Relaxed structures from a DFT study of B on Si's site in HfSiO4 (I41/amd)

They can include metastable forms, forms that only their symmetry keeps from distorting, and reference structures, such as a clean host or a free molecule. Many lattices were held, and may come from another functional. Learned potentials proposed many of the starting structures, and made any amorphous part.

A supercell with the defect (1 B, 16 Hf, 64 O and 15 Si atoms, charge -1), relaxed in r2SCAN:
96
Lattice="-6.5812 -6.5812 -5.9708 -6.5812 6.5812 5.9708 -6.5812 6.5812 -5.9708" pbc="T T T"
O -13.152 0.427 -10.773
Si -13.156 1.645 -9.701
O -14.36 1.645 -8.62
O -11.942 1.646 -8.625
Hf -9.872 1.645 -8.21
O -9.872 -2.843 -7.8
O -9.872 -0.425 -7.795
O -16.453 3.707 -7.834
O -9.872 3.715 -7.795
O -13.159 3.721 -7.131
Si -9.872 -1.639 -6.719
Hf -13.179 1.645 -6.707
Si -16.453 4.92 -6.741
Si -9.872 4.929 -6.719
O -11.09 1.645 -6.293
O -8.654 1.645 -6.293
O -17.667 4.917 -5.657
O -15.239 4.917 -5.657
O -11.091 -1.635 -5.647
O -8.653 -1.635 -5.647
O -11.091 4.925 -5.647
O -8.654 4.926 -5.647
Hf -6.578 -1.642 -5.225
Si -9.872 1.645 -5.212
Hf -13.166 4.933 -5.225
Hf -6.579 4.933 -5.224
O -6.57 -3.717 -4.802
O -13.182 0.431 -4.792
O -6.562 0.431 -4.792
O -13.181 2.859 -4.792
O -6.562 2.859 -4.792
O -13.173 7.008 -4.802
O -16.453 7.008 -4.156
O -9.872 7.08 -4.241
O -9.872 0.419 -4.146
O -9.872 2.871 -4.146
Hf -9.872 -1.721 -3.77
Hf -9.872 5.012 -3.77
Si -13.178 1.645 -3.708
Si -6.565 1.645 -3.708
Hf -16.453 4.919 -3.742
Si -13.169 8.226 -3.73
O -7.792 -1.655 -3.321
O -5.366 -1.649 -3.318
O -14.378 4.939 -3.318
O -11.952 4.945 -3.321
O -7.792 4.945 -3.321
O -5.366 4.94 -3.318
O -14.384 8.226 -2.654
O -14.391 1.645 -2.615
O -11.96 1.646 -2.645
O -7.784 1.645 -2.645
O -5.353 1.646 -2.615
O -11.965 8.227 -2.649
Hf -9.872 8.226 -2.37
Si -6.581 -1.646 -2.239
Hf -9.872 1.645 -2.239
Si -13.163 4.937 -2.239
Si -6.581 4.936 -2.239
Hf -3.291 1.645 -2.108
O -9.872 6.164 -1.863
O -9.872 -0.443 -1.834
O -3.291 -0.448 -1.829
O -9.872 3.733 -1.833
O -6.572 -0.434 -1.157
O -13.172 3.725 -1.157
O -6.572 3.725 -1.157
O -13.166 6.151 -1.16
O -6.578 6.151 -1.16
O -13.167 10.302 -1.16
Si -9.872 4.951 -0.771
Hf -13.238 1.645 -0.709
Hf -6.505 1.645 -0.709
Hf -13.146 8.227 -0.737
O -11.098 1.645 -0.333
O -8.645 1.645 -0.333
O -11.09 8.226 -0.332
O -8.654 8.226 -0.332
O -4.437 1.645 -0.237
O -2.144 1.645 -0.236
O -11.086 4.955 0.314
O -8.658 4.955 0.314
Si -9.872 1.645 0.734
B -3.291 1.645 0.747
Hf -6.584 4.939 0.746
Si -9.872 8.226 0.746
O -6.591 2.864 1.169
O -3.291 2.791 1.729
O -9.872 2.863 1.815
O -9.872 7.008 1.824
O -9.872 9.445 1.824
Hf -9.872 4.952 2.229
O -5.371 4.926 2.65
O -7.797 4.932 2.652
Si -6.582 4.935 3.732
O -6.591 6.147 4.813

A supercell with the defect (1 B, 16 Hf, 64 O and 15 Si atoms, charge -1), relaxed in HSE06:
96
Lattice="-6.5812 -6.5812 -5.9708 -6.5812 6.5812 5.9708 -6.5812 6.5812 -5.9708" pbc="T T T"
O -13.152 0.429 -10.776
Si -13.156 1.645 -9.701
O -14.357 1.645 -8.619
O -11.944 1.645 -8.623
Hf -9.872 1.645 -8.21
O -9.872 -2.84 -7.801
O -9.872 -0.427 -7.796
O -16.453 3.71 -7.838
O -9.872 3.717 -7.796
O -13.159 3.723 -7.128
Si -9.872 -1.639 -6.718
Hf -13.181 1.645 -6.707
Si -16.453 4.92 -6.742
Si -9.872 4.929 -6.718
O -11.087 1.646 -6.296
O -8.656 1.646 -6.296
O -17.665 4.917 -5.656
O -15.242 4.917 -5.656
O -11.088 -1.636 -5.644
O -8.656 -1.635 -5.644
O -11.088 4.926 -5.644
O -8.656 4.925 -5.644
Hf -6.578 -1.642 -5.224
Si -9.872 1.646 -5.212
Hf -13.166 4.933 -5.224
Hf -6.578 4.932 -5.225
O -6.572 -3.721 -4.805
O -13.182 0.434 -4.793
O -6.562 0.434 -4.793
O -13.181 2.856 -4.793
O -6.563 2.856 -4.793
O -13.173 7.01 -4.805
O -16.453 7.011 -4.154
O -9.872 7.084 -4.24
O -9.872 0.423 -4.144
O -9.872 2.868 -4.144
Hf -9.872 -1.722 -3.77
Hf -9.872 5.012 -3.77
Si -13.179 1.645 -3.707
Si -6.566 1.645 -3.707
Hf -16.453 4.918 -3.742
Si -13.169 8.226 -3.731
O -7.789 -1.655 -3.323
O -5.368 -1.649 -3.321
O -14.375 4.94 -3.321
O -11.955 4.947 -3.323
O -7.789 4.947 -3.323
O -5.368 4.94 -3.321
O -14.381 8.226 -2.653
O -14.388 1.644 -2.611
O -11.963 1.645 -2.642
O -7.782 1.645 -2.643
O -5.356 1.645 -2.611
O -11.968 8.226 -2.648
Hf -9.872 8.226 -2.377
Si -6.58 -1.646 -2.239
Hf -9.872 1.645 -2.239
Si -13.164 4.937 -2.239
Si -6.58 4.937 -2.239
Hf -3.291 1.645 -2.101
O -9.872 6.161 -1.867
O -3.291 -0.451 -1.83
O -9.872 -0.445 -1.836
O -9.872 3.736 -1.836
O -6.571 -0.438 -1.155
O -13.173 3.728 -1.155
O -6.571 3.729 -1.156
O -13.166 6.149 -1.157
O -6.578 6.149 -1.158
O -13.166 10.304 -1.158
Si -9.872 4.952 -0.771
Hf -13.239 1.645 -0.708
Hf -6.505 1.645 -0.708
Hf -13.144 8.226 -0.736
O -11.095 1.646 -0.335
O -8.649 1.646 -0.335
O -11.089 8.227 -0.332
O -8.655 8.227 -0.332
O -4.433 1.645 -0.238
O -2.149 1.645 -0.238
O -11.083 4.955 0.315
O -8.66 4.954 0.315
Si -9.872 1.646 0.734
B -3.291 1.645 0.746
Hf -6.585 4.939 0.746
Si -9.872 8.227 0.746
O -6.591 2.861 1.165
O -3.291 2.787 1.731
O -9.872 2.861 1.817
O -9.872 7.01 1.825
O -9.872 9.444 1.825
Hf -9.872 4.955 2.229
O -5.374 4.926 2.648
O -7.794 4.933 2.65
Si -6.582 4.935 3.732
O -6.592 6.143 4.816

A supercell with the defect (1 B, 16 Hf, 64 O and 15 Si atoms, charge -1), relaxed in PBEsol:
96
Lattice="-6.5812 -6.5812 -5.9708 -6.5812 6.5812 5.9708 -6.5812 6.5812 -5.9708" pbc="T T T"
O -13.151 0.424 -10.782
Si -13.156 1.645 -9.701
O -14.362 1.645 -8.611
O -11.939 1.645 -8.615
Hf -9.872 1.645 -8.21
O -9.872 -2.844 -7.809
O -9.872 -0.422 -7.805
O -16.453 3.704 -7.844
O -9.872 3.713 -7.805
O -13.159 3.718 -7.122
Si -9.872 -1.638 -6.719
Hf -13.178 1.645 -6.707
Si -16.453 4.919 -6.742
Si -9.872 4.929 -6.719
O -11.092 1.646 -6.303
O -8.652 1.646 -6.302
O -11.093 -1.634 -5.638
O -8.65 -1.634 -5.638
O -17.669 4.916 -5.648
O -15.237 4.916 -5.648
O -11.093 4.925 -5.638
O -8.65 4.924 -5.638
Hf -6.578 -1.642 -5.224
Si -9.872 1.646 -5.211
Hf -13.166 4.933 -5.225
Hf -6.578 4.933 -5.225
O -6.57 -3.714 -4.811
O -13.183 0.429 -4.802
O -6.562 0.429 -4.802
O -13.182 2.861 -4.801
O -6.562 2.861 -4.801
O -13.174 7.005 -4.811
O -9.872 7.081 -4.24
O -9.872 0.416 -4.136
O -9.872 2.875 -4.135
O -16.453 7.006 -4.147
Hf -9.872 -1.724 -3.771
Hf -9.872 5.014 -3.771
Si -13.179 1.645 -3.707
Si -6.565 1.645 -3.707
Hf -16.453 4.92 -3.742
Si -13.17 8.226 -3.73
O -7.795 -1.654 -3.33
O -5.364 -1.649 -3.328
O -14.38 4.94 -3.328
O -11.949 4.946 -3.33
O -7.795 4.945 -3.331
O -5.364 4.94 -3.328
O -14.395 1.645 -2.606
O -11.959 1.645 -2.634
O -7.785 1.645 -2.634
O -5.349 1.645 -2.605
O -14.386 8.226 -2.644
O -11.964 8.226 -2.64
Hf -9.872 8.227 -2.369
Si -6.581 -1.645 -2.239
Hf -9.872 1.645 -2.239
Si -13.163 4.936 -2.239
Si -6.581 4.936 -2.239
Hf -3.291 1.645 -2.109
O -9.872 6.168 -1.873
O -9.872 -0.441 -1.844
O -3.291 -0.446 -1.838
O -9.872 3.732 -1.845
O -13.166 6.153 -1.15
O -6.578 6.153 -1.15
O -13.166 10.299 -1.151
O -6.572 -0.432 -1.148
O -13.172 3.722 -1.148
O -6.572 3.722 -1.148
Si -9.872 4.952 -0.771
Hf -13.241 1.645 -0.708
Hf -6.503 1.645 -0.708
Hf -13.147 8.227 -0.737
O -11.102 1.646 -0.343
O -8.643 1.646 -0.343
O -11.092 8.227 -0.342
O -8.652 8.227 -0.342
O -4.437 1.645 -0.238
O -2.145 1.645 -0.238
O -11.088 4.955 0.323
O -8.656 4.955 0.323
Si -9.872 1.645 0.733
B -3.291 1.645 0.746
Hf -6.585 4.939 0.746
Si -9.872 8.227 0.746
O -6.593 2.867 1.16
O -3.291 2.791 1.731
O -9.872 2.865 1.824
O -9.872 7.007 1.835
O -9.872 9.446 1.835
Hf -9.872 4.952 2.229
O -7.799 4.932 2.643
O -5.368 4.927 2.64
Si -6.582 4.936 3.732
O -6.591 6.149 4.823

A supercell with the defect (1 B, 16 Hf, 64 O and 15 Si atoms, charge -1), relaxed in RPBE:
96
Lattice="-6.5812 -6.5812 -5.9708 -6.5812 6.5812 5.9708 -6.5812 6.5812 -5.9708" pbc="T T T"
O -13.151 0.42 -10.772
Si -13.155 1.645 -9.701
O -14.365 1.645 -8.621
O -11.935 1.645 -8.625
Hf -9.872 1.645 -8.21
O -9.871 -2.848 -7.799
O -9.872 -0.418 -7.795
O -16.453 3.701 -7.833
O -9.872 3.709 -7.795
O -13.158 3.715 -7.132
Si -9.872 -1.638 -6.719
Hf -13.178 1.645 -6.707
Si -16.453 4.92 -6.742
Si -9.872 4.929 -6.719
O -11.096 1.646 -6.292
O -8.648 1.646 -6.291
O -17.673 4.916 -5.658
O -15.233 4.916 -5.658
O -11.097 -1.634 -5.648
O -8.647 -1.634 -5.648
O -11.097 4.924 -5.648
O -8.647 4.924 -5.648
Hf -6.578 -1.642 -5.225
Si -9.872 1.646 -5.21
Hf -13.166 4.932 -5.225
Hf -6.578 4.932 -5.224
O -6.57 -3.711 -4.801
O -13.183 0.425 -4.792
O -6.561 0.425 -4.792
O -13.183 2.865 -4.791
O -6.561 2.865 -4.791
O -13.175 7.001 -4.801
O -16.453 7.003 -4.158
O -9.872 7.077 -4.247
O -9.872 0.412 -4.146
O -9.872 2.879 -4.145
Hf -9.872 -1.724 -3.77
Hf -9.872 5.015 -3.77
Si -13.179 1.645 -3.708
Si -6.565 1.645 -3.708
Hf -16.453 4.92 -3.742
Si -13.17 8.226 -3.73
O -7.799 -1.653 -3.32
O -5.36 -1.65 -3.317
O -14.384 4.94 -3.318
O -11.945 4.945 -3.32
O -7.799 4.944 -3.32
O -5.36 4.94 -3.317
O -14.39 8.226 -2.654
O -14.398 1.645 -2.617
O -11.955 1.645 -2.645
O -7.79 1.645 -2.645
O -5.346 1.645 -2.617
O -11.96 8.226 -2.65
Hf -9.872 8.227 -2.369
Si -6.581 -1.645 -2.239
Hf -9.872 1.645 -2.239
Si -13.163 4.936 -2.239
Si -6.581 4.936 -2.239
Hf -3.291 1.645 -2.11
O -9.872 6.171 -1.861
O -9.872 -0.437 -1.834
O -3.291 -0.443 -1.828
O -9.872 3.728 -1.834
O -6.573 -0.428 -1.158
O -13.171 3.718 -1.158
O -6.573 3.718 -1.158
O -13.167 6.157 -1.161
O -6.577 6.157 -1.161
O -13.167 10.296 -1.161
Si -9.872 4.952 -0.771
Hf -13.242 1.645 -0.708
Hf -6.502 1.645 -0.708
Hf -13.147 8.226 -0.736
O -11.106 1.645 -0.333
O -8.638 1.646 -0.333
O -11.094 8.227 -0.334
O -8.649 8.227 -0.333
O -4.44 1.645 -0.232
O -2.142 1.645 -0.232
O -11.092 4.956 0.313
O -8.652 4.956 0.313
Si -9.872 1.645 0.732
B -3.291 1.645 0.746
Hf -6.585 4.939 0.746
Si -9.872 8.227 0.746
O -6.593 2.87 1.17
O -3.291 2.795 1.724
O -9.872 2.869 1.813
O -9.872 7.004 1.826
O -9.872 9.449 1.826
Hf -9.872 4.951 2.229
O -7.803 4.932 2.653
O -5.364 4.928 2.651
Si -6.581 4.936 3.732
O -6.59 6.153 4.813
